Relaxed structures: Co3Ir on amorphous Al2O3

The learned potential PET-MAD made the oxide and the electrode by melting and quenching. DFT then relaxed the atoms toward forces of 0.1 eV/Å.

A periodic stack of oxide and electrode (Al58Co77Ir25O87), relaxed in r2SCAN:
247
Lattice="10.5 0 0 0 10.5 0 0 0 26.9786" pbc="T T T"
O 8.62 2.159 0.011
O 0.544 6.383 0.175
O 8.57 8.107 0.247
Al 1.249 2.751 0.305
O 6.082 6.486 0.308
Al 8.165 9.918 0.347
O 8.741 5.596 0.394
O 3.01 2.148 0.631
O 1.203 9.168 0.844
O 10.35 3.731 0.969
Al 4.817 5.518 1.054
Al 7.176 7.531 1.149
O 3.643 9.589 1.143
O 0.527 1.29 1.274
O 6.68 9.158 1.342
O 3.205 6.099 1.357
Al 3.784 0.824 1.554
Al 10.167 5.395 1.56
Al 9.054 2.062 1.76
O 8.317 0.392 1.855
O 5.458 1.113 1.999
O 7.593 3.2 2.315
O 5.5 4.777 2.443
Al 2.002 9.383 2.435
Al 6.68 10.36 2.611
O 0.869 5.981 2.738
O 7.141 6.784 2.743
O 2.585 0.554 2.854
Al 7.394 4.912 2.933
Al 6.183 2.371 3.02
Al 2.545 6.26 2.965
Al 0.886 1.131 3.103
O 9.134 5.295 3.141
O 10.01 2.29 3.278
O 0.395 9.899 3.291
O 2.525 7.978 3.486
O 5.858 9.209 3.876
O 6.97 1.068 3.98
O 4.858 2.889 4.041
O 3.021 4.964 4.042
Al 6.347 7.518 4.098
Al 4.841 4.683 4.164
Al 10.382 5.945 4.205
O 6.794 4.546 4.584
O 5.028 6.467 4.618
Al 10.402 9.327 4.848
O 1.248 1.745 4.885
Al 10.361 2.855 4.904
O 0.177 7.54 4.958
O 0.507 4.539 5.158
Al 2.194 8.096 5.279
Al 5.073 9.904 5.35
O 3.995 0.794 5.513
O 7.394 7.557 5.519
Al 7.639 1.082 5.596
O 8.974 10.086 5.573
Al 4.719 2.405 5.742
O 8.818 2.537 5.712
O 1.469 9.645 5.658
Al 2.29 4.68 5.83
O 3.95 8.616 5.797
Al 2.201 0.75 6.025
Al 7.487 3.716 5.963
O 2.605 6.5 6.064
O 3.998 4.002 6.167
Al 4.343 6.943 6.18
O 6.413 2.351 6.262
O 6.555 10.206 6.323
Al 7.852 9.03 6.425
O 7.822 5.007 7.054
Al 7.231 6.636 7.105
O 5.521 6.671 7.376
Co 10.404 5.852 7.788
O 8.104 8.026 7.825
Co 2.136 6.67 8.137
Co 3.928 3.546 8.189
Ir 2.135 1.553 8.262
Ir 2.615 9.263 8.282
Ir 1.438 4.106 8.455
Co 4.383 0.697 8.651
Co 7.286 4.51 8.943
Co 0.48 8.084 8.97
Co 0.484 10.459 9.015
Co 4.544 6.881 9.062
Co 8.881 6.657 9.33
Co 0.065 2.298 9.416
Co 5.738 2.419 9.468
Co 8.887 9.054 9.451
Co 8.036 2.393 9.624
Co 9.493 4.326 9.654
Co 6.825 0.202 9.795
Co 2.882 5.372 9.964
Co 4.529 9.108 9.955
Co 0.616 6.082 10.175
Ir 5.097 4.591 10.262
Co 2.462 7.738 10.291
Co 9.229 0.652 10.398
Ir 3.108 2.71 10.441
Co 6.687 8.391 10.356
Co 2.616 10.494 10.399
Ir 7.034 6.124 10.841
Co 4.849 0.787 10.885
Co 0.988 3.964 11.244
Ir 0.44 9.376 11.316
Co 0.981 1.355 11.351
Co 7.27 3.719 11.434
Co 4.748 7.105 11.354
Co 9.1 7.55 11.447
Co 9.467 2.709 11.625
Co 8.123 9.597 11.67
Co 9.4 5.297 11.788
Ir 7.183 1.324 12.1
Co 5.036 2.753 12.08
Co 2.766 6.1 12.203
Co 0.738 7.135 12.315
Co 2.944 8.891 12.267
Ir 5.497 9.517 12.427
Ir 3.175 1.091 12.712
Co 2.811 3.713 12.763
Co 4.921 4.983 12.79
Co 9.6 0.612 12.879
Co 7.268 7.86 13.029
Ir 7.299 5.458 13.328
Co 9.597 8.793 13.475
Ir 0.744 2.4 13.564
Co 9.202 3.869 13.63
Co 0.898 4.993 13.562
Co 6.606 3.195 13.746
Ir 4.811 7.311 13.787
Ir 1.22 10.11 13.898
Co 7.573 10.041 13.979
Co 5.513 0.958 14.148
Ir 9.538 6.495 14.173
Co 2.095 7.7 14.197
Co 4.316 2.992 14.443
Co 3.179 5.482 14.414
Co 3.752 9.564 14.439
Co 8.354 1.857 14.521
Co 2.732 1.244 15.153
Co 7.207 6.934 15.315
Co 9.512 10.423 15.294
Ir 5.417 5.185 15.397
Co 5.889 8.918 15.399
Ir 2.118 3.61 15.46
Co 7.952 4.267 15.541
Co 0.134 8.352 15.629
Co 0.538 1.598 15.942
Co 10.205 3.868 15.91
Ir 1.203 6.117 15.965
Co 3.699 7.298 16.026
Co 7.111 0.335 16.124
Ir 6.179 2.685 16.184
Co 2.146 9.388 16.312
Ir 4.578 0.362 16.486
Ir 8.308 8.682 16.742
Ir 9.126 6.207 16.765
Co 3.837 2.722 17.036
Co 3.402 5.131 16.978
Ir 8.727 1.854 17.069
Co 5.756 7.174 17.194
Co 6.8 5.03 17.408
Co 2.2 0.97 17.6
Ir 10.458 10.282 17.611
Co 1.604 3.179 17.78
Co 3.985 8.762 17.798
Co 6.171 9.454 17.849
Co 0.103 7.833 18.028
Co 0.732 5.157 18.147
Co 2.381 7.083 18.066
Co 6.369 1.398 18.213
Ir 8.936 4.076 18.196
Co 8.213 10.358 18.643
Co 1.998 9.433 18.741
Co 10.437 2.038 18.809
Co 4.069 0.432 18.877
O 2.058 5.8 19.635
O 9.697 7.415 19.744
O 5.359 1.542 19.894
O 4.898 4.305 19.998
O 7.856 4.459 20.031
O 6.642 7.045 20.294
Al 6.394 5.281 20.373
Al 0.625 6.626 20.377
Al 3.408 5.119 20.533
O 7.818 9.579 20.512
Al 6.538 0.288 20.582
Al 8.289 7.886 20.628
Al 9.406 3.898 20.688
Al 5.587 2.862 21.145
Al 5.333 7.927 21.203
O 0.051 5.15 21.265
O 3.957 6.728 21.299
O 5.127 9.722 21.312
O 6.972 1.659 21.666
O 1.226 7.598 21.715
O 2.667 4.235 21.903
O 6.077 4.559 22.063
O 9.132 3.254 22.244
O 4.436 2.083 22.279
O 8.842 7.415 22.274
Al 4.226 0.247 22.456
Al 0.984 4.593 22.66
Al 2.66 6.945 22.658
O 6.132 7.494 22.727
O 2.542 0.629 22.886
Al 2.785 2.606 22.944
Al 8.064 2.148 22.973
Al 5.612 5.835 23.176
Al 10.461 7.437 23.17
O 1.103 2.978 23.322
O 3.062 8.513 23.502
O 1.243 6.1 23.571
Al 7.75 7.43 23.722
O 0.222 9.207 23.687
O 4.009 6.154 23.82
O 9.307 1.183 23.875
Al 1.881 9.818 23.887
O 5.143 0.245 23.952
O 7.737 9.196 24.14
Al 5.152 1.99 24.35
O 6.877 2.344 24.259
Al 10.419 2.487 24.532
O 3.628 2.903 24.471
O 6.802 5.992 24.496
Al 9.296 10.018 24.468
O 9.355 7.125 24.669
Al 4.017 7.631 24.772
Al 6.241 9.778 24.958
O 9.712 3.944 25.078
O 5.293 8.465 25.463
O 2.066 10.016 25.62
O 0.827 1.758 25.843
Al 6.311 5.29 26.004
O 7.064 0.248 26.148
O 5.205 2.078 26.146
O 2.861 7.346 26.068
Al 7.011 2.094 26.157
O 9.636 10.099 26.185
Al 3.736 3.171 26.265
O 7.162 3.89 26.352
Al 9.541 6.904 26.391
O 2.156 4.161 26.523
O 4.649 4.721 26.466
Al 8.932 3.907 26.612
Al 0.677 0.168 26.794
Al 2.173 5.878 26.813
Al 2.669 8.923 26.857

A periodic stack of oxide and electrode (Al58Co77Ir25O87), relaxed in r2SCAN:
247
Lattice="10.5 0 0 0 10.5 0 0 0 26.6552" pbc="T T T"
O 10.268 0.659 0.005
O 7.574 2.336 0.174
O 2.804 1.49 0.303
O 7.183 7.39 0.274
O 2.569 9.59 0.335
Al 2.552 7.719 0.498
O 4.435 7.738 0.712
Al 8.631 1.022 0.783
Al 0.753 9.757 0.772
O 5.497 3.459 0.98
Al 7.29 4.07 0.957
O 0.649 2.949 1.155
Al 1.773 4.432 1.205
O 2.608 6.111 1.3
O 0.975 8.084 1.5
Al 2.983 0.41 1.707
O 0.253 5.221 1.854
Al 7.558 7.1 1.993
O 6.908 5.489 2.114
O 1.275 0.221 2.298
O 8.324 3.596 2.307
Al 10.048 3.664 2.31
O 8.985 0.654 2.415
Al 4.485 3.208 2.399
Al 4.848 8.145 2.363
Al 0.342 6.826 2.544
O 2.976 4.101 2.598
O 4.011 9.628 2.721
O 3.994 1.566 2.807
O 6.566 8.374 2.765
O 9.112 7.233 2.865
Al 3.037 5.828 2.968
Al 10.453 0.903 3.3
O 4.468 6.709 3.369
O 10.476 2.673 3.715
Al 7.287 4.466 3.658
O 5.47 3.773 3.766
O 1.632 6.464 3.802
Al 4.541 0.332 3.917
O 6.293 0.322 4.336
O 9.363 5.091 4.397
Al 6.797 9.118 4.393
O 7.072 6.064 4.655
Al 8.805 6.753 4.671
O 7.803 3.088 4.789
O 10.34 0.152 4.889
Al 5.393 6.542 4.921
Al 9.502 3.48 4.983
O 8.233 8.525 5.147
O 5.394 8.321 5.165
O 3.692 0.019 5.422
Al 7.052 1.635 5.391
Al 4.645 3.619 5.374
O 10.378 7.437 5.426
Al 1.465 6.636 5.585
Al 9.86 9.118 5.631
O 3.076 2.867 5.719
O 4.554 5.301 5.814
O 5.605 2.339 6.102
O 2.781 7.711 6.078
Al 4.068 8.939 6.256
O 8.207 0.88 6.449
O 10.241 2.857 6.387
O 1.417 5.059 6.373
Al 3.287 1.273 6.636
Al 1.496 3.277 6.617
Al 10.145 1.016 6.668
O 1.528 1.389 6.925
O 10.216 9.757 7.182
Co 4.234 5.168 7.825
Co 7.191 0.381 8.05
Co 5.725 2.717 8.04
Co 3.256 7.293 7.994
Co 7.586 8.386 7.954
Co 1.806 5.223 8.342
Co 5.786 6.747 8.389
Ir 5.226 9.164 8.412
Co 4.511 1.001 8.726
Co 1.909 1.548 8.932
Co 0.279 9.805 8.978
Co 3.496 3.396 9.137
Ir 2.791 9.602 9.115
Co 7.922 6.019 9.226
Ir 9.698 1.638 9.364
Co 9.35 7.834 9.442
Ir 5.95 4.538 9.588
Co 8.623 3.86 9.72
Ir 1.418 7.48 9.686
Co 7.247 1.929 9.816
Co 0.735 3.49 9.825
Co 10.268 5.638 9.818
Co 8.423 9.989 9.837
Ir 4.163 6.835 10.332
Ir 6.831 8.068 10.258
Co 5.969 10.426 10.485
Co 5.1 2.368 10.707
Co 2.305 5.215 10.671
Co 3.545 0.608 10.778
Co 1.033 0.678 10.929
Ir 2.55 2.727 11.345
Ir 10.399 9.055 11.38
Co 7.178 3.613 11.615
Co 6.511 6.052 11.591
Co 8.789 6.92 11.605
Co 9.165 0.957 11.68
Ir 2.721 8.751 11.67
Ir 9.733 4.434 11.904
Ir 4.531 4.602 11.937
Ir 0.782 6.651 12.115
Co 7.832 9.428 12.097
Co 5.203 8.009 12.277
Ir 6.728 1.275 12.407
Co 4.631 10.259 12.535
Co 0.461 2.348 12.673
Co 1.711 4.467 12.885
Co 2.475 0.533 13.002
Co 3.184 6.602 12.993
Ir 4.382 2.219 13.167
Co 0.267 0.107 13.329
Co 7.799 5.109 13.312
Co 8.577 2.684 13.396
Co 7.371 7.457 13.424
Co 9.486 8.504 13.684
Co 1.37 8.474 13.79
Co 6.082 3.803 14.014
Co 9.674 6.159 13.956
Co 5.421 6.254 13.984
Ir 8.472 0.284 14.173
Ir 6.189 9.486 14.159
Co 3.745 8.618 14.3
Co 10.457 3.95 14.425
Ir 3.607 4.477 14.434
Co 2.113 2.386 14.545
Co 1.423 5.921 14.793
Co 6.485 1.555 14.915
Co 4.231 0.516 14.992
Co 10.258 1.772 15.121
Co 1.966 10.436 15.228
Co 8.072 3.715 15.393
Ir 7.673 6.23 15.595
Co 3.584 6.569 15.642
Co 10.316 9.87 15.596
Co 4.66 2.722 15.794
Co 8.027 8.714 15.771
Ir 10.225 7.467 15.982
Co 5.646 4.952 16.146
Co 2.022 8.156 16.061
Ir 5.59 7.845 16.209
Co 9.77 5.105 16.4
Co 6.115 10.225 16.522
Ir 1.018 3.424 16.721
Ir 8.354 0.692 16.765
Co 3.848 9.568 16.853
Ir 2.715 1.452 16.997
Co 6.783 2.673 16.978
Co 3.307 4.149 16.982
Co 0.244 1.126 17.34
Co 9.208 2.881 17.418
Ir 1.574 5.988 17.389
Co 5.036 1.352 17.62
Co 9.613 9.215 17.685
Co 1.447 9.725 17.654
Co 7.758 4.643 17.766
Co 4.108 6.182 17.813
Co 8.828 6.744 17.947
Co 6.432 6.479 18.038
Co 7.29 8.845 18.051
Co 5.322 4.034 18.25
Co 2.722 7.929 18.382
Co 10.219 4.844 18.71
Co 0.214 7.548 18.912
Al 3.624 0.164 19.28
O 4.877 1.51 19.647
O 2.372 9.453 19.64
O 7.792 0.835 19.811
O 7.633 8.681 19.935
Al 9.067 2.135 20.062
O 5.057 4.003 20.136
O 10.26 0.797 20.223
O 10.299 3.498 20.17
O 4.991 9.704 20.192
Al 8.915 9.926 20.183
O 2.409 1.458 20.333
Al 7.816 6.885 20.342
Al 6.174 0.553 20.417
Al 3.92 2.667 20.588
O 5.886 6.828 20.604
O 10.466 8.771 20.599
Al 1.154 10.308 20.557
Al 1.285 2.82 20.818
O 2.635 3.954 21.051
O 7.652 5.027 21.062
Al 5.903 5.134 21.101
Al 5.05 8.277 21.177
O 8.646 2.365 21.86
O 6.39 1.082 22.042
O 8.701 9.89 22.03
O 8.438 7.268 22.056
Al 8.592 4.097 22.23
O 3.601 8.297 22.233
Al 9.757 8.434 22.204
O 1.385 10.247 22.339
O 4.26 2.56 22.365
O 0.976 2.476 22.547
Al 3.589 4.172 22.55
O 5.971 8.72 22.64
O 5.129 5.063 22.715
Al 8.088 0.883 22.859
Al 2.114 8.784 23.001
O 10 4.742 23.069
O 0.611 7.873 23.26
Al 7.333 7.884 23.312
Al 0.743 0.987 23.445
Al 5.443 1.687 23.445
Al 0.861 3.852 23.634
Al 4.551 9.178 23.716
O 7.693 4.138 23.773
O 2.447 4.688 23.77
O 9.619 0.596 23.987
O 4.377 0.428 24.06
O 6.974 0.835 24.321
Al 6.068 4.804 24.302
O 6.836 6.546 24.416
O 8.485 8.463 24.534
O 2.9 9.134 24.509
O 5.472 3.077 24.749
O 1.754 1.218 24.826
Al 9.142 4.457 24.872
Al 0.515 7.397 24.99
O 0.042 3.326 25.126
O 5.586 8.762 25.152
O 9.791 6.185 25.267
Al 3.009 5.312 25.388
O 4.746 5.719 25.422
Al 9.346 9.958 25.351
Al 3.166 0.279 25.526
O 2.082 6.837 25.595
Al 8.178 6.795 25.607
Al 6.44 10.256 25.627
O 0.149 8.864 25.874
Al 5.546 7.232 26.056
O 7.922 4.931 26.185
Al 1.249 2.278 26.267
Al 5.827 2.295 26.327
O 2.352 3.988 26.277
O 5.231 0.662 26.513
O 7.963 10.142 26.503

A periodic stack of oxide and electrode (Al58Co77Ir25O87), relaxed in r2SCAN:
247
Lattice="10.5 0 0 0 10.5 0 0 0 27.3729" pbc="T T T"
O 8.817 8.657 0.077
O 0.525 0.298 0.234
O 6.519 0.357 0.41
O 6.223 7.735 0.473
O 8.692 2.117 0.559
Al 6.982 6.188 0.741
Al 7.14 9.194 0.717
Al 9.918 7.459 0.877
Al 10.218 1.474 1.125
Al 4.022 6.312 1.419
Al 2.85 1.771 1.501
O 5.567 5.341 1.518
Al 2.375 8.929 1.643
O 8.51 6.639 1.676
Al 7.594 1.197 1.821
O 0.914 7.821 1.858
O 1.127 2.203 2.088
O 3.841 3.074 2.148
O 2.665 5.477 2.213
O 2.812 0.112 2.263
O 3.779 7.929 2.285
O 6.59 2.465 2.404
O 7.427 9.854 2.39
Al 5.55 3.807 2.597
O 9.345 1.085 2.656
Al 1.476 6.423 3.169
Al 2.974 4.04 3.385
Al 8.624 6.223 3.366
O 10.333 5.801 3.506
Al 0.153 1.678 3.639
O 7.49 4.969 3.806
O 4.608 4.6 3.938
Al 2.744 0.5 4.007
Al 7.329 9.182 3.99
Al 4.06 8.106 4.095
O 8.503 7.819 4.201
O 2.154 7.681 4.273
O 5.906 8.181 4.314
O 1.031 0.312 4.431
O 2.953 2.232 4.381
O 1.869 4.923 4.453
O 10.246 2.991 4.675
O 3.815 9.817 4.713
Al 0.198 4.695 4.966
O 5.687 2.619 5.324
O 7.394 10.435 5.313
Al 7.655 4.627 5.514
Al 4.638 5.227 5.548
O 4.247 6.935 5.534
Al 4.028 2.501 5.772
O 9.172 5.656 5.772
Al 6.998 1.66 5.861
Al 9.011 7.447 5.875
Al 5.907 7.488 6.04
Al 1.682 7.765 5.971
O 10.473 8.395 6.014
O 8.153 3.015 6.15
Al 0.56 10.128 6.058
O 6.272 5.561 6.263
Al 9.904 2.607 6.531
O 3.628 4.115 6.472
Al 3.809 9.93 6.548
O 10.099 0.902 6.609
O 2.126 9.375 6.622
O 0.633 4.02 6.691
O 7.555 8.03 6.691
O 3.768 1.141 6.819
O 5.291 9.015 6.883
O 1.989 6.455 7.019
Al 6.962 9.723 7.066
O 6.471 0.93 7.386
Al 2.191 4.735 7.379
Co 4.774 1.419 8.575
Co 6.334 4.875 8.59
Co 0.161 3.992 8.686
Co 2.681 7.312 8.803
Ir 2.408 2.471 9.012
Co 7.249 0.743 9.113
Ir 0.316 6.432 9.331
Ir 9.259 2.285 9.545
Co 6.927 6.998 9.478
Ir 4.545 8.85 9.456
Co 4.579 6.092 9.577
Ir 8.63 5.098 9.707
Ir 9.329 10.081 9.71
Co 6.909 2.948 9.934
Ir 2.307 4.917 9.947
Co 3.075 0.292 10.047
Co 0.818 0.923 9.967
Ir 4.535 3.509 10.021
Co 6.986 9.194 10.249
Ir 1.211 8.894 10.261
Ir 9.114 7.726 10.607
Ir 5.451 0.891 10.865
Co 0.11 4.165 11.075
Co 3.01 7.145 11.241
Co 5.397 7.435 11.241
Ir 6.518 5.178 11.273
Co 2.291 2.715 11.404
Ir 7.959 0.86 11.599
Co 8.4 3.385 11.702
Co 0.78 6.605 11.707
Co 3.728 9.333 11.727
Co 10.368 1.974 11.856
Co 4.048 5.133 11.93
Co 10.039 9.867 12.05
Co 1.641 0.302 12.118
Co 9.18 5.657 12.239
Co 5.693 3.026 12.333
Co 6.089 9.434 12.408
Co 1.786 4.65 12.628
Ir 7.328 7.271 12.71
Ir 3.801 1.265 12.807
Co 1.647 8.531 12.797
Co 9.712 7.854 13.245
Co 4.638 7.56 13.402
Co 6.155 0.948 13.516
Co 1.681 2.363 13.723
Ir 7.495 4.55 13.707
Co 3.749 3.528 13.816
Ir 10.098 3.836 13.814
Co 10.328 1.047 13.92
Co 8.165 2.086 13.877
Ir 8.229 9.95 13.859
Co 5.261 5.338 13.988
Co 4.106 9.655 14.036
Co 3.027 5.986 14.056
Co 0.666 6.24 14.137
Co 2.132 0.244 14.554
Co 5.878 3.033 14.823
Co 0.136 9.368 14.814
Co 8.83 6.185 14.877
Co 6.658 7.127 14.96
Ir 2.344 8.18 15.046
Co 1.773 4.213 15.103
Co 6.114 9.355 15.051
Co 4.555 1.079 15.287
Co 4.476 7.067 15.849
Co 8.49 8.462 15.814
Co 6.879 1.113 15.856
Co 8.394 3.467 15.872
Co 4.004 4.534 16.037
Ir 9.245 0.595 16.062
Co 10.498 7.358 16.136
Co 10.383 4.972 16.172
Co 0.264 2.577 16.269
Ir 6.446 5.064 16.296
Ir 2.822 2.337 16.374
Co 2.238 6.143 16.43
Co 3.264 9.98 16.564
Co 1.188 0.421 16.746
Co 5.468 2.652 17.11
Co 5.531 10.167 17.172
Ir 6.459 7.866 17.306
Co 8.519 5.509 17.523
Co 1.759 8.22 17.479
Co 10.212 9.273 17.586
Co 1.597 4.317 17.725
Co 8.171 2.134 17.755
Co 7.869 9.912 17.777
Co 4.691 5.936 17.917
Co 9.851 3.716 18.192
Co 0.217 6.26 18.184
Co 8.722 7.666 18.209
Ir 4.069 8.385 18.212
Co 3.997 1.101 18.327
Co 10.052 1.031 18.448
Co 1.584 2.104 18.609
Ir 3.746 3.714 18.566
Co 6.9 3.848 18.55
Co 6.417 1.113 18.702
Co 2.133 10.131 18.732
Co 2.539 6.354 18.843
Co 6.812 6.16 18.989
Al 8.582 9.838 20.156
Al 8.339 2.245 20.361
O 9.588 0.871 20.515
O 7.192 0.629 20.582
O 10.238 9.011 20.61
O 6.927 3.469 20.693
O 3.824 3.918 20.739
O 2.911 6.755 20.696
O 4.669 1.33 20.769
O 2.425 10.034 20.79
O 1.398 1.921 20.909
O 6.803 6.123 20.87
O 5.178 8.848 20.987
Al 0.592 0.018 21.113
Al 5.278 3.031 21.125
Al 3.36 8.44 21.095
Al 2.973 1.212 21.265
Al 5.743 0.006 21.365
O 9.248 3.468 21.386
Al 6.466 7.706 21.524
O 7.97 8.643 21.47
Al 3.008 5.24 21.573
Al 7.87 4.836 21.705
Al 9.572 7.834 21.708
Al 0.456 3.175 21.793
O 1.301 4.779 21.961
O 9.236 6.082 21.954
O 5.431 2.936 22.854
Al 0.24 5.871 22.914
O 0.424 7.615 22.876
O 3.146 8.27 22.861
O 0.777 10.323 22.856
O 3.111 1.391 23.007
O 3.969 5.516 23.008
O 5.626 0.138 23.072
O 6.054 7.554 23.214
O 7.074 4.912 23.338
O 0.534 2.588 23.434
Al 1.522 8.734 23.813
Al 1.579 1.054 23.907
Al 4.699 1.632 23.857
Al 5.152 4.399 23.939
Al 4.283 7.149 23.857
Al 6.892 6.39 24.308
O 0.164 5.247 24.523
Al 5.852 9.722 24.612
O 4.157 3.152 24.857
O 2.199 10.089 24.854
Al 0.516 3.454 25.028
O 5.352 5.87 24.998
O 2.318 7.263 25.049
O 8.435 6.869 25.079
O 4.691 8.465 25.139
O 7.459 9.436 25.129
O 5.111 0.683 25.336
O 0.049 8.954 25.343
O 1.517 1.959 25.504
Al 8.852 8.594 25.628
O 9.457 3.645 25.857
Al 9.353 5.499 25.882
Al 2.946 2.868 26.047
O 1.889 4.289 26.146
Al 3.442 8.07 26.241
Al 1.764 6.033 26.269
Al 1.2 9.956 26.296
O 6.413 2.867 26.51
Al 5.496 1.466 26.842
Al 8.008 3.321 26.844
O 7.901 5.133 27.019
O 0.086 6.361 26.964
O 3.269 6.579 27.221
O 3.675 1.829 27.301
O 2.517 9.132 27.277
